Relaxed surfaces of Cd4Al6O12Te (I-43m)

Miller indices refer to the conventional cell with roughly a = 9.1 Å. A slab's termination, or an adsorbate's site, needn't be the most stable one. Unless it was free, the lattice is the bulk crystal's, which may come from another functional.

A (210) slab (36 Al, 24 Cd, 72 O and 6 Te atoms), relaxed in r2SCAN+rVV10:
138
Lattice="8.9525 0 0 0 20.0184 0 0 0 26.8163" pbc="T T F"
O 1.342 5.022 7.232
O 3.055 7.553 7.525
Al 0.167 4.003 7.793
O 3.615 17.75 7.874
Cd 2.599 9.489 8.048
O 0.781 2.422 8.151
Al 2.272 6.194 8.179
O 7.618 7.204 8.184
Cd 1.734 17.226 8.184
O 1.732 11.599 8.275
O 7.522 4.243 8.367
Te 8.797 15.401 8.421
O 0.342 9.351 8.589
Al 6.895 5.818 8.696
Al 0.178 0.951 8.828
Cd 2.856 2.939 8.882
Al 0.269 11.003 8.885
O 3.365 4.978 9.011
O 1.226 19.678 9
Cd 2.001 13.635 9.072
O 4.116 13.772 9.197
O 5.764 19.111 9.234
Al 8.795 7.859 9.268
Al 4.511 17.943 9.32
O 1.146 6.683 9.485
O 7.654 1.142 9.604
Cd 5.735 12.313 9.781
O 8.07 11.841 9.851
O 5.903 5.913 10.06
O 5.21 16.502 10.087
O 3.145 1.352 10.275
Te 4.397 9.96 10.298
Al 4.456 5.017 10.381
Al 4.564 14.921 10.428
Al 2.272 19.825 10.409
Al 6.681 19.88 10.405
Cd 7.142 3.079 10.505
O 4.974 3.338 10.546
Cd 7.366 16.616 10.501
O 3.305 18.465 10.602
O 8.179 8.125 10.907
O 5.88 13.994 11.132
Cd 6.019 7.952 11.164
O 1.289 13.127 11.267
O 7.667 18.737 11.306
Al 4.41 1.891 11.384
Cd 1.581 6.214 11.547
Al 8.86 12.082 11.454
O 5.836 0.9 11.593
O 3.234 15.17 11.583
O 1.259 0.066 11.833
O 3.717 5.707 11.774
O 0.646 10.529 11.853
Te 0.034 3.98 12.319
Al 8.909 8.972 12.272
Cd 2.914 17.186 12.295
Cd 2.794 10.807 12.429
Al 2.244 14 12.432
Al 8.95 19.022 12.449
O 7.682 15.537 12.459
Al 6.781 14.043 12.591
O 7.718 12.559 12.675
O 1.292 7.955 12.791
O 0.785 17.522 12.879
O 3.753 2.175 12.972
Cd 1.582 1.808 13.14
O 5.799 7.121 13.176
Al 4.499 5.957 13.338
O 3.173 12.802 13.341
O 7.65 9.218 13.475
Al 0.023 16.063 13.478
O 1.323 14.9 13.641
Cd 6.058 0.194 13.676
O 8.229 19.845 13.844
O 5.261 4.498 13.937
O 5.769 14.065 14.025
O 3.242 9.461 14.141
Al 2.304 7.977 14.226
Al 4.474 2.998 14.367
O 3.206 6.483 14.358
Al 6.72 8.021 14.384
Cd 7.27 11.213 14.387
Cd 7.39 4.834 14.521
Al 4.433 13.049 14.545
Te 4.51 18.04 14.497
O 5.735 1.935 14.983
O 5.122 11.492 14.964
O 8.193 16.313 15.042
O 1.359 1.102 15.224
O 7.71 6.85 15.234
Cd 6.057 15.806 15.269
Al 8.886 0.111 15.432
Al 4.383 9.939 15.363
O 3.19 3.284 15.51
O 5.765 8.893 15.549
O 1.404 8.026 15.684
Cd 1.542 14.068 15.653
O 3.703 13.895 15.909
O 7.781 3.556 16.214
Cd 2.89 5.404 16.315
O 0.498 18.682 16.27
Cd 2.665 18.942 16.312
Al 2.204 2.141 16.411
Al 6.749 2.195 16.407
Al 0.088 7.099 16.388
Al 8.932 17.004 16.435
O 7.621 0.65 16.541
Te 8.873 12.06 16.518
O 0.733 5.519 16.73
O 1.427 16.107 16.756
Cd 1.259 9.707 17.035
O 3.593 10.179 16.965
O 3.177 0.86 17.212
O 5.622 15.337 17.331
Al 0.035 4.077 17.497
Al 4.319 14.161 17.548
O 1.288 2.909 17.582
O 8.592 8.248 17.62
Cd 6.477 8.386 17.744
O 5.702 2.342 17.816
O 7.841 17.042 17.805
Al 4.745 11.017 17.931
Cd 7.332 19.081 17.934
Al 4.655 1.05 17.988
Al 2.418 16.202 18.121
O 4.819 12.67 18.227
Te 4.321 6.619 18.395
O 3.046 17.778 18.449
O 6.209 10.421 18.541
Cd 6.21 4.794 18.632
O 3.141 14.817 18.633
Al 6.748 15.826 18.638
O 5.257 19.599 18.665
Cd 7.076 12.531 18.769
O 8.091 4.271 18.942
Al 4.643 18.017 19.023
O 7.531 14.467 19.291
O 5.818 16.998 19.584

A (210) slab (54 Al, 36 Cd, 108 O and 9 Te atoms), relaxed in r2SCAN+rVV10 with the first 71 atoms held:
207
Lattice="8.9525 0 0 0 20.0184 0 0 0 32.8218" pbc="T T F"
Al 4.476 6.006 13.408
Al 0 16.015 13.408
O 7.668 9.221 13.579
O 1.285 14.843 13.621
Cd 6.082 0.153 13.691
O 8.238 19.74 13.834
O 5.761 14.077 13.876
O 5.191 4.578 14.131
O 3.191 9.476 14.345
Cd 7.346 11.293 14.256
Al 4.476 3.003 14.409
Al 2.238 8.007 14.409
Al 6.714 8.007 14.409
Al 4.476 13.012 14.409
Te 4.476 18.017 14.409
O 3.191 6.539 14.473
Cd 7.346 4.722 14.562
O 5.191 11.436 14.687
O 5.761 1.937 14.942
O 8.238 16.293 14.984
Cd 6.082 15.862 15.127
O 1.285 1.172 15.197
O 7.668 6.794 15.239
Al 0 0 15.41
Al 4.476 10.009 15.41
O 3.191 3.215 15.581
O 5.761 8.837 15.623
Cd 1.606 14.166 15.693
O 3.762 13.735 15.836
O 1.285 8.072 15.878
O 0.714 18.591 16.133
O 7.668 3.47 16.347
Cd 2.87 5.287 16.258
Al 2.238 2.002 16.411
Al 6.714 2.002 16.411
Al 0 7.006 16.411
Te 0 12.011 16.411
Al 0 17.016 16.411
O 7.668 0.533 16.475
Cd 2.87 18.735 16.564
O 0.714 5.431 16.689
O 1.285 15.95 16.944
O 3.762 10.287 16.985
Cd 1.606 9.856 17.129
O 3.191 0.788 17.241
O 5.761 15.185 17.199
Al 0 4.004 17.412
Al 4.476 14.013 17.412
O 1.285 2.832 17.624
O 7.668 17.228 17.583
Cd 6.082 8.16 17.694
O 8.238 7.729 17.838
O 5.761 2.066 17.88
O 5.191 12.586 18.135
O 3.191 17.483 18.348
Cd 7.346 19.3 18.26
Al 4.476 1.001 18.413
Te 4.476 6.006 18.413
Al 4.476 11.01 18.413
Al 2.238 16.015 18.413
Al 6.714 16.015 18.413
O 3.191 14.546 18.477
Cd 7.346 12.729 18.566
O 5.191 19.444 18.691
O 5.761 9.945 18.946
O 8.238 4.282 18.987
Cd 6.082 3.851 19.131
O 1.285 9.18 19.201
O 7.668 14.801 19.242
Al 0 8.007 19.414
Al 4.476 18.017 19.414
O 1.307 5.076 7.289
O 3.08 7.544 7.593
Al 0.141 4.048 7.848
O 3.599 17.794 7.798
Cd 2.617 9.495 8.045
Cd 1.735 17.221 8.118
O 0.758 2.466 8.189
O 1.718 11.592 8.161
Al 2.264 6.208 8.251
O 7.591 7.232 8.294
Te 8.779 15.416 8.338
O 7.496 4.275 8.431
O 0.375 9.329 8.622
Al 0.154 0.977 8.828
Al 6.856 5.841 8.774
Al 0.262 10.996 8.786
Cd 2.839 2.936 8.919
Cd 1.964 13.636 9
O 1.218 19.718 8.966
O 3.331 4.976 9.086
O 4.078 13.757 9.12
O 5.723 19.151 9.212
Al 8.804 7.871 9.347
Al 4.484 17.966 9.256
O 7.627 1.159 9.603
O 1.151 6.696 9.571
Cd 5.684 12.293 9.735
O 8.077 11.791 9.793
O 5.179 16.505 9.988
O 5.853 5.938 10.129
O 3.135 1.355 10.31
Te 4.355 9.96 10.349
Al 4.533 14.925 10.336
Cd 7.339 16.631 10.422
Al 2.254 19.823 10.384
Al 6.649 19.89 10.395
Cd 7.125 3.066 10.545
Al 4.418 5.023 10.458
O 3.27 18.451 10.536
O 4.964 3.355 10.601
O 8.197 8.138 10.992
O 5.89 14.016 10.99
Cd 6.022 7.984 11.17
O 1.282 13.129 11.183
O 7.646 18.733 11.255
Al 4.399 1.897 11.418
Al 8.88 12.062 11.38
O 3.22 15.151 11.518
O 5.828 0.909 11.606
Cd 1.549 6.248 11.645
O 1.233 0.047 11.805
O 3.678 5.689 11.87
O 0.642 10.542 11.942
Cd 2.915 17.171 12.245
Te 0.009 3.978 12.375
Al 8.913 8.987 12.361
Al 2.222 13.988 12.377
O 7.662 15.546 12.365
Al 8.937 18.967 12.407
Cd 2.801 10.748 12.544
O 7.709 12.581 12.548
Al 6.77 14.057 12.457
O 0.769 17.448 12.745
O 1.269 7.964 12.943
O 3.736 2.24 12.992
Cd 1.573 1.76 13.119
O 5.762 7.164 13.194
O 3.173 12.789 13.253
O 3.173 11.233 19.569
O 5.762 16.858 19.628
Cd 1.573 2.244 19.703
O 3.736 1.764 19.829
O 1.269 16.058 19.879
O 0.769 6.574 20.077
O 7.709 11.441 20.274
Cd 2.801 13.274 20.278
Te 0.009 0.026 20.447
Al 8.937 5.055 20.415
Al 2.222 10.034 20.445
Al 6.77 9.965 20.364
O 7.662 8.476 20.456
Al 8.913 15.035 20.461
Cd 2.915 6.851 20.577
O 0.642 13.48 20.879
O 1.233 3.956 21.016
O 3.678 18.333 20.952
O 5.828 3.094 21.216
Cd 1.549 17.774 21.177
O 3.22 8.871 21.304
Al 4.399 2.107 21.403
Al 8.88 11.96 21.442
O 7.646 5.289 21.567
O 1.282 10.893 21.639
Cd 6.022 16.038 21.652
O 5.89 10.006 21.832
O 8.197 15.884 21.829
O 4.964 0.648 22.221
Cd 7.125 0.938 22.277
O 3.27 5.571 22.286
Al 6.649 4.132 22.427
Al 2.254 4.199 22.438
Cd 7.339 7.391 22.4
Al 4.418 18.999 22.363
O 3.135 2.648 22.512
Al 4.533 9.097 22.486
Te 4.355 14.062 22.473
O 5.853 18.084 22.692
O 5.179 7.517 22.834
O 8.077 12.231 23.029
Cd 5.684 11.729 23.087
O 7.627 2.844 23.219
O 1.151 17.326 23.251
Al 8.804 16.151 23.475
O 5.723 4.871 23.61
Al 4.484 6.056 23.565
O 4.078 10.265 23.702
O 3.331 19.046 23.736
Cd 1.964 10.386 23.822
Cd 2.839 1.068 23.903
O 1.218 4.304 23.856
Al 0.154 3.026 23.994
Al 0.262 13.026 24.036
Al 6.856 18.182 24.048
O 0.375 14.693 24.2
O 7.496 19.747 24.391
Te 8.779 8.606 24.484
O 7.591 16.79 24.528
O 0.758 1.538 24.633
Al 2.264 17.814 24.571
Cd 1.735 6.801 24.704
O 1.718 12.43 24.66
Cd 2.617 14.527 24.777
O 3.599 6.228 25.024
Al 0.141 19.975 24.974
O 3.08 16.478 25.229
O 1.307 18.946 25.533
